Relaxed surfaces of B2ZnO4 (I-4)

Miller indices refer to the conventional cell with roughly a = 4.2 Å, c = 6.5 Å. A slab's termination, or an adsorbate's site, needn't be the most stable one. Unless it was free, the lattice is the bulk crystal's, which may come from another functional.

A (101) slab (8 B, 16 O and 4 Zn atoms), relaxed in r2SCAN with the first 11 atoms held:
28
Lattice="4.2016 0 0 -2.1008 3.8998 0 0 0 26.8567" pbc="T T F"
O 1.466 0.373 11.04
B 0 3.021 11.484
O -1.048 1.991 11.58
Zn 0 0.505 12.369
O 0.635 3.143 12.807
O 1.048 0.412 14.05
B 0 3.273 14.139
O -0.635 2.009 14.58
B 0 0.757 15.024
O 1.052 3.628 15.12
Zn 2.101 2.141 15.909
O 3.342 1.124 7.041
B 4.141 0.084 7.401
O 1.536 2.692 7.495
O 1.229 0.297 7.826
B 2.206 1.43 7.877
Zn 0.008 2.758 8.892
O 2.733 1.501 9.251
O 1.058 2.673 10.494
B 2.104 1.63 10.641
O 0.65 0.874 16.298
O -1.025 2.091 17.505
B 0.011 1.061 17.691
O 1.483 3.711 18.131
O 1.088 1.415 18.608
B 2.172 2.443 18.599
Zn -0.045 3.75 19.386
O 2.799 2.534 19.837

A (110) slab (16 B, 32 O and 8 Zn atoms), relaxed in r2SCAN:
56
Lattice="5.9419 0 0 0 6.5713 0 0 0 25.8239" pbc="T T F"
O 0.569 3.399 6.511
B 0.914 4.421 7.148
Zn 5.508 2.041 7.324
O 5.194 0.203 7.644
O 3.613 2.27 7.683
O 1.332 5.447 7.758
Zn 3.283 0.392 8.382
B 0.306 6.475 8.541
O 1.266 1.036 8.704
B 3.474 3.157 8.704
O 4.271 4.267 8.75
O 2.563 2.863 9.708
O 5.818 5.856 9.747
B 1.451 1.874 9.93
B 4.571 5.069 9.932
O 3.412 6.016 10.13
O 0.236 2.535 10.273
O 1.844 1.021 11.075
O 4.743 4.264 11.132
B 3.021 0.196 11.358
Zn 0.033 0.31 11.442
B 5.936 3.415 11.408
Zn 2.99 3.502 11.552
O 4.173 1.048 11.736
O 1.184 4.243 11.713
O 2.697 5.887 12.522
O 5.627 2.655 12.671
B 1.473 5.106 12.856
B 4.469 1.82 12.968
O 0.315 5.94 13.153
O 3.245 2.601 13.302
O 4.758 0.958 14.11
O 1.769 4.333 14.088
Zn 2.952 0.216 14.271
B 0.006 0.13 14.415
Zn 5.909 3.595 14.382
B 2.921 3.482 14.466
O 1.199 0.979 14.691
O 4.098 4.306 14.749
O 5.706 5.821 15.551
O 2.53 2.73 15.694
B 1.371 1.783 15.892
B 4.491 5.16 15.894
O 0.124 2.57 16.077
O 3.379 6.149 16.116
O 1.671 0.981 17.074
O 4.676 4.321 17.12
B 2.468 6.442 17.12
B 5.635 3.189 17.283
Zn 2.658 3.678 17.442
O 4.61 2.161 18.066
O 2.329 5.556 18.141
O 0.748 3.489 18.18
Zn 0.433 5.326 18.5
B 5.028 1.135 18.676
O 5.373 0.114 19.312

A (103) slab (12 B, 24 O and 6 Zn atoms), relaxed in r2SCAN with the first 16 atoms held:
42
Lattice="4.2016 0 0 -2.1008 7.1074 0 0 0 25.3115" pbc="T T F"
O 3.149 0.258 10.572
O 2.736 3.245 10.855
Zn 0 4.557 11.104
O -1.048 6.239 11.16
B 2.101 0.072 11.589
O 1.466 1.378 11.828
B 2.101 2.694 12.075
O 1.048 3.64 12.515
O 0.635 6.626 12.797
Zn 0 0.831 13.046
O 3.153 2.513 13.102
B 0 3.453 13.531
O -0.635 4.76 13.77
B 0 6.076 14.017
O -1.052 7.021 14.457
O 0.635 2.901 14.739
O 1.773 6.575 6.796
O 0.542 3.487 6.947
Zn 1.887 4.738 7.057
B 4.092 0.302 7.777
O 3.542 1.593 7.92
B -0.021 3.032 8.098
O -1.14 3.925 8.575
O -1.444 6.988 8.934
Zn 2.075 1.252 9.167
O 0.975 2.859 9.29
B 2.065 3.788 9.599
O 1.458 5.116 9.894
B 2.105 6.416 10.124
Zn 2.064 4.222 14.781
O 1.049 5.895 15.049
B 2.111 6.843 15.466
O 3.581 1.035 15.767
B -0.011 2.329 15.95
O 3.179 3.309 16.418
O -1.49 6.229 16.675
O 1.117 2.225 16.999
Zn 2.042 0.479 17.131
B 2.006 3.31 17.141
B 1.771 5.779 17.675
O 1.614 4.4 17.825
O 1.011 6.637 18.322

A (112) slab (10 B, 20 O and 5 Zn atoms), relaxed in r2SCAN with the first 14 atoms held:
35
Lattice="4.4297 0 0 0 5.9419 0 0 0 24.9683" pbc="T T F"
O 2.466 1.778 11.377
O 0.258 5.647 11.387
O 4.295 3.266 11.821
O 2.07 4.164 11.815
Zn 2.881 0 12.151
B 2.881 2.971 12.151
B 0.667 4.456 12.151
O 2.695 2.676 13.591
O 0.473 4.749 13.581
O 2.303 0.295 14.024
O 0.077 1.193 14.019
B 0.889 0 14.355
B 3.104 1.485 14.355
Zn 0.889 2.971 14.355
O 2.388 2.018 6.922
O 0.081 5.692 6.95
Zn 1.82 0.298 7.269
O 2.756 4.286 7.512
B 2.449 2.947 7.83
B 3.959 4.92 7.85
O 2.255 2.72 9.225
O 0.008 4.763 9.169
O 1.834 0.324 9.57
O 4.059 1.222 9.618
B 2.641 1.463 9.938
B 0.46 0.038 9.952
Zn 0.429 3.002 9.956
O 2.942 1.823 15.779
O 0.726 5.651 15.77
O 0.313 3.355 16.258
B 0.957 4.6 16.61
B 3.853 2.339 16.708
Zn 2.645 0.402 17.618
O 1.774 4.737 17.66
O 3.838 1.782 17.919

A (121) slab (12 B, 24 O and 6 Zn atoms), relaxed in r2SCAN with the first 16 atoms held:
42
Lattice="4.4297 0 0 1.5482 7.2479 0 0 0 24.7321" pbc="T T F"
Zn 4.43 1.218 10.536
O 1.181 4.024 10.583
B 4.207 3.837 10.987
B 3.985 6.456 11.439
O 5.399 6.878 11.573
O 4.014 2.652 11.84
O 3.798 5.021 11.76
Zn 1.993 4.446 12.342
O 1.626 0.003 12.39
B 1.77 7.065 12.794
B 4.43 2.436 13.246
O 1.414 2.858 13.379
O 4.243 1.001 13.567
O 1.577 5.88 13.647
Zn 2.437 0.426 14.149
O 3.618 3.231 14.196
O 3.186 4.707 6.903
B 2.047 4.71 7.511
O 5.656 5.914 7.679
O 1.415 0.267 7.972
B 1.669 7.158 8.081
O 1.486 3.67 8.278
Zn 4.166 4.926 8.51
O 3.652 0.728 8.773
B 2.211 0.555 9.12
B 1.977 3.236 9.579
O 3.403 3.616 9.781
O 1.781 1.789 9.862
O 3.599 6.643 10.047
B 2.23 3.076 14.566
B 1.94 5.644 15.023
O 3.286 6.199 15.245
O 1.799 4.234 15.361
O 2.001 1.89 15.506
O 5.475 6.421 15.972
Zn 4.501 3.536 16.084
B 4.179 5.883 16.285
B 2.645 1.556 16.726
O 3.891 2.008 17.011
O 3.966 4.989 17.211
Zn 0.347 0.31 17.254
O 2.137 0.602 17.532

A (213) slab (16 B, 32 O and 8 Zn atoms), relaxed in r2SCAN with the first 21 atoms held:
56
Lattice="4.4297 0 0 1.9926 9.1813 0 0 0 25.0249" pbc="T T F"
O 2.25 7.491 10.436
B 4.874 4.71 10.535
O 4.063 5.95 10.496
O 2.466 0.325 10.924
B 2.659 6.152 10.892
Zn 4.874 7.595 11.248
O 4.295 1.663 11.712
O 2.07 2.537 11.922
O 4.687 4.078 11.862
B 2.881 1.297 11.962
B 0.667 2.739 12.318
O 2.466 6.093 12.35
Zn 2.881 4.181 12.675
O 4.295 7.431 13.138
O 2.695 0.665 13.289
O 2.07 8.305 13.348
B 2.881 7.066 13.388
B 5.096 8.508 13.744
O 4.903 2.68 13.776
Zn 0.889 0.768 14.101
O 2.303 4.018 14.564
O 3.814 2.688 7.559
O 4.206 5.108 7.562
O 1.626 3.58 7.66
B 2.538 2.586 8
B 4.62 3.802 8.036
Zn 4.614 6.91 7.963
O 2.077 7.171 8.032
Zn 2.425 5.262 8.333
O 2.14 1.612 8.895
O 3.871 8.411 8.881
O 4.071 0.169 9.069
B 2.423 8.106 9.105
B 2.682 0.324 9.445
O 4.483 3.726 9.52
Zn 0.429 1.811 9.871
O 1.856 5.093 10.251
O 4.495 4.885 14.737
O 2.702 6.424 14.726
B 0.896 3.621 14.852
B 3.115 5.017 15.189
O 4.887 8.441 15.185
Zn 5.262 6.536 15.347
O 0.314 0.616 15.95
O 0.73 3.044 16.097
B 3.38 0.224 16.318
O 2.53 1.416 16.437
O 2.959 5.018 16.666
B 1.092 1.659 16.752
Zn 3.584 2.803 17.377
B 3.398 6.103 17.414
O 4.785 6.289 17.446
O 5.33 8.599 17.523
B 5.691 7.355 17.747
O 2.56 6.958 18.043
O 0.68 1.853 18.058

A (102) slab (16 B, 32 O and 8 Zn atoms), relaxed in r2SCAN with the first 26 atoms held:
56
Lattice="4.2016 0 0 0 10.6674 0 0 0 23.5102" pbc="T T F"
B 2.101 1.012 9.809
O 1.466 2.34 9.806
B 2.101 3.679 9.809
O 0.635 7.677 9.804
Zn 2.101 9.013 9.809
O 1.048 4.689 10.07
O 3.153 3.688 10.852
O 2.736 0.689 11.098
Zn 0 2.024 11.103
B 0 4.691 11.103
O 3.566 6.019 11.1
B 0 7.358 11.103
O 3.149 8.368 11.364
O 1.052 7.367 12.146
B 2.101 0.369 12.398
O 0.635 4.367 12.392
Zn 2.101 5.703 12.398
B 2.101 8.37 12.398
O 1.466 9.698 12.394
O 1.048 1.379 12.658
O 3.153 0.378 13.441
B 0 1.381 13.692
O 3.566 2.709 13.688
B 0 4.048 13.692
O 2.736 8.046 13.686
Zn 0 9.382 13.692
O 1.812 3.26 6.483
Zn 2.029 1.462 7.142
O 0.529 0.374 7.185
O 1.501 5.572 7.199
B 2.045 4.221 7.311
O 1.16 7.928 7.54
B 1.977 6.863 7.569
O 3.254 6.937 8.068
B 0.029 0.05 8.428
B 0.038 8.078 8.435
O 2.757 4.05 8.525
O 3.572 9.307 8.497
Zn 0 5.363 8.613
O 3.126 1.026 8.776
O 1.047 0.011 9.58
O 3.152 5.083 13.922
O 1.041 4.087 14.751
O 0.592 0.985 15
B 2.15 5.048 15.022
O 1.486 6.422 15.026
B 2.121 7.722 15.003
Zn 2.091 2.533 15.344
O 1.118 8.759 15.316
O 3.254 7.759 16.017
B 4.131 8.851 16.032
B 3.881 0.71 16.073
Zn 4.163 5.865 16.053
O 2.715 4.74 16.264
O 3.749 10.04 16.508
O 3.098 1.621 16.593

A (100) slab (10 B, 20 O and 5 Zn atoms), relaxed in r2SCAN:
35
Lattice="4.2016 0 0 0 6.5713 0 0 0 24.4399" pbc="T T F"
O 3.63 5.797 7.003
O 1.219 4.213 7.438
B 0.024 4.946 7.879
Zn 2.145 6.342 7.954
B 2.01 3.533 8.293
O 3.301 3.909 8.568
O 1.488 2.472 9.049
O 0.659 5.748 9.102
O 3.143 0.825 9.476
B 0.008 0.006 10.099
B 2.12 1.621 10.114
Zn 0.014 3.239 10.163
O 1.042 0.863 10.755
O 2.731 2.459 11.166
O 3.563 5.751 11.174
O 1.049 4.112 11.586
Zn 2.101 0.019 12.22
B 2.101 3.288 12.22
B 0 4.944 12.22
O 3.153 4.112 12.854
O 1.47 2.459 13.274
O 0.639 5.751 13.266
O 3.159 0.863 13.685
B 4.193 0.006 14.341
B 2.081 1.621 14.326
Zn 4.188 3.239 14.277
O 1.058 0.825 14.964
O 3.543 5.748 15.337
O 2.714 2.472 15.391
O 0.901 3.909 15.872
B 2.191 3.533 16.147
Zn 2.056 6.342 16.486
B 4.178 4.946 16.56
O 2.983 4.213 17.002
O 0.571 5.797 17.436

A (211) slab (12 B, 24 O and 6 Zn atoms), relaxed in r2SCAN with the first 18 atoms held:
42
Lattice="4.4297 0 0 -1.5482 7.2479 0 0 0 24.6916" pbc="T T F"
Zn 2.881 6.03 10.451
O 1.076 6.848 10.495
O 2.853 1.987 10.583
O 1.256 3.837 10.774
B 2.659 3.411 10.903
B 2.437 0.792 11.355
O 1.023 0.973 11.759
Zn 0.444 2.802 12.258
O 3.068 3.62 12.302
O -1.132 6.007 12.39
O 3.249 0.61 12.581
B 0.222 0.183 12.71
B 2.881 4.812 13.161
O 1.468 4.993 13.566
O 0.631 0.392 14.108
Zn 0.889 6.822 14.064
O 0.86 2.779 14.196
O -0.737 4.63 14.387
O 3.255 3.031 7.095
O 0.506 1.247 7.159
B -0.055 2.524 7.511
B 0.001 0.313 8.015
O 3.061 0.213 8.182
Zn 2.319 2.089 8.461
O 0.625 2.924 8.685
O 0.954 5.225 8.82
O -0.731 6.915 8.909
B 0.727 6.568 9.059
B 0.455 4.109 9.535
O 3.471 4.23 9.989
B 0.658 4.182 14.466
B 0.474 1.572 14.992
O 3.498 1.773 15.451
Zn 2.798 3.539 15.781
O 1.035 4.387 15.948
O 1.293 6.729 15.953
O 1.292 1.382 16.222
B 2.69 0.946 16.437
B 0.608 5.642 16.496
O -0.426 5.709 17.32
Zn 0.343 0.17 17.588
O 3.111 1.004 17.758

A (301) slab (16 B, 32 O and 8 Zn atoms), relaxed in r2SCAN with the first 23 atoms held:
56
Lattice="4.2016 0 0 -2.1008 10.0783 0 0 0 25.579" pbc="T T F"
B 2.101 8.034 10.565
Zn 0 9.64 10.907
O 1.052 7.104 11.016
O 1.048 3.717 11.143
O -0.635 5.398 11.079
B 2.101 2.776 11.592
O -1.466 8.613 11.76
B 0 4.382 11.935
Zn 2.101 5.989 12.277
O 1.466 1.747 12.449
O 3.153 3.452 12.386
O 3.149 0.066 12.513
B 2.101 9.202 12.962
O 0.635 4.961 13.13
B 2.101 0.731 13.304
Zn 0 2.338 13.647
O 1.466 8.174 13.819
O -1.048 9.879 13.756
O -1.052 6.493 13.883
B 0 5.551 14.332
O 2.736 1.31 14.5
B 2.101 7.158 14.674
Zn 0 8.765 15.017
O -0.592 6.337 6.991
O 1.196 4.68 7.076
B 0.009 5.316 7.653
B 1.991 3.837 7.766
O 3.282 4.16 8.109
Zn 2.154 6.643 8.087
O 1.481 2.655 8.321
O 3.295 1.04 8.435
O 0.639 5.831 9.036
B 4.097 0.211 9.147
B 2.165 1.632 9.099
O 1.183 0.557 9.474
Zn -0.008 3.273 9.573
O 1.485 9.107 9.686
O -1.063 7.389 9.763
B 0.002 6.434 10.209
O 2.718 2.186 10.369
O 1.067 6.23 15.119
O 1.038 2.847 15.186
O -0.64 4.558 15.189
B 2.077 1.914 15.71
O -1.471 7.767 15.876
B 0.021 3.503 16.087
Zn 2.027 4.832 16.341
O 1.431 0.906 16.527
O 3.125 2.602 16.462
O 0.958 9.123 16.653
B 2.235 8.679 16.861
O 0.617 4.024 17.238
B -0.002 9.999 17.558
Zn -0.032 1.459 17.803
O -1.148 9.116 17.83
O 2.723 0.573 18.571

A (112) slab (40 B, 80 O and 20 Zn atoms), relaxed in r2SCAN with the first 56 atoms held:
140
Lattice="10.6674 0 0 -4.048 9.8696 0 0 0 24.9683" pbc="T T F"
O 3.038 0.103 11.377
O 7.038 2.079 11.387
O -0.641 2.57 11.377
O 3.359 4.546 11.387
O 6.348 5.038 11.377
O -0.319 7.014 11.387
O 2.669 7.505 11.377
O 6.669 9.481 11.387
O 5.387 0.32 11.821
O 4.039 2.305 11.815
O 1.708 2.787 11.821
O 0.36 4.773 11.815
O -1.971 5.255 11.821
O 7.349 7.24 11.815
O 5.017 7.722 11.821
O 3.67 9.708 11.815
B 4.048 0.862 12.151
B 6.715 0.862 12.151
Zn 9.382 0.862 12.151
B 0.369 3.33 12.151
B 3.036 3.33 12.151
Zn 5.703 3.33 12.151
B -0.643 5.797 12.151
Zn 2.024 5.797 12.151
B 7.358 5.797 12.151
Zn -1.655 8.265 12.151
B 3.679 8.265 12.151
B 6.346 8.265 12.151
O 3.729 0.721 13.591
O 6.717 1.213 13.581
O 0.05 3.189 13.591
O 3.038 3.68 13.581
O 7.038 5.656 13.591
O -0.641 6.148 13.581
O 3.359 8.124 13.591
O 6.348 8.615 13.581
O 0.729 0.948 14.019
O 9.065 1.43 14.024
O 7.718 3.415 14.019
O 5.387 3.897 14.024
O 4.039 5.883 14.019
O 1.708 6.364 14.024
O 0.36 8.35 14.019
O -1.971 8.832 14.024
B -0.274 1.972 14.355
Zn 2.393 1.972 14.355
B 7.727 1.972 14.355
Zn -1.286 4.44 14.355
B 4.048 4.44 14.355
B 6.715 4.44 14.355
B 0.369 6.907 14.355
B 3.036 6.907 14.355
Zn 5.703 6.907 14.355
B -3.31 9.374 14.355
B -0.643 9.374 14.355
Zn 2.024 9.374 14.355
O -0.739 2.591 6.84
O -0.307 6.57 6.888
O 6.557 9.535 6.935
O 6.73 2.607 7.032
O 2.643 4.972 7.042
O 5.883 6.5 7.049
O 2.977 7.642 7.003
O -0.782 9.807 6.986
Zn 4.192 5.952 7.143
Zn 8.355 1.809 7.313
Zn -2.392 9.002 7.273
O 4.549 1.873 7.443
Zn 1.439 6.564 7.372
O -2.541 6.878 7.45
O 1.458 2.999 7.538
O 4.29 9.537 7.55
B 3.677 0.884 7.8
B 5.84 2.08 7.846
B 0.091 2.978 7.757
B -1.22 6.585 7.823
B 5.662 9.302 7.847
B 2.333 3.976 7.899
B 6.899 6.37 7.877
B 3.367 8.554 7.895
O 6.263 1.577 9.144
O -0.298 3.361 9.118
O 3.318 0.924 9.192
O 2.764 3.918 9.204
O 6.783 5.94 9.213
O -0.988 6.381 9.195
O 2.961 8.473 9.232
O 5.943 8.871 9.17
O 0.353 1.174 9.63
O 8.655 1.686 9.589
O 7.392 3.695 9.646
O 5.051 4.215 9.597
O 3.706 6.194 9.584
O 1.355 6.645 9.566
O -0.005 8.596 9.622
O -2.372 9.048 9.604
B -0.689 2.172 9.934
Zn 2.026 2.214 9.94
B 7.365 2.257 9.949
Zn -1.593 4.655 9.944
B 6.347 4.672 9.931
B 2.64 7.179 9.95
B -1.071 9.571 9.941
Zn 1.58 9.767 9.914
B 3.769 4.702 9.962
Zn 5.403 7.15 10
B 0.033 7.167 9.962
B -3.66 9.615 9.959
O 6.689 4.868 15.735
O -0.668 9.802 15.735
O 7.417 1.784 15.763
O -0.242 2.354 15.786
O 3.85 4.266 15.775
O 0.06 6.719 15.763
O 3.067 7.289 15.785
O -3.508 9.2 15.774
O 2.079 2.749 16.245
O 5.388 7.684 16.244
O 5.691 0.213 16.342
O -1.667 5.148 16.342
B 6.997 0.82 16.621
B -0.361 5.755 16.621
B 4.311 0.103 16.746
B 0.79 2.31 16.672
B 3.103 3.622 16.704
B 7.621 5.038 16.746
B 4.099 7.245 16.672
B 6.413 8.557 16.704
O 7.78 0.349 17.612
O 0.422 5.284 17.612
Zn 1.881 0.006 17.772
Zn 9.556 0.808 17.78
O 0.629 1.657 17.848
Zn 5.191 4.942 17.771
Zn 2.198 5.742 17.781
O 3.938 6.592 17.847
O 3.772 0.182 17.972
O 3.362 3.972 17.985
O 7.082 5.118 17.972
O 6.671 8.907 17.984
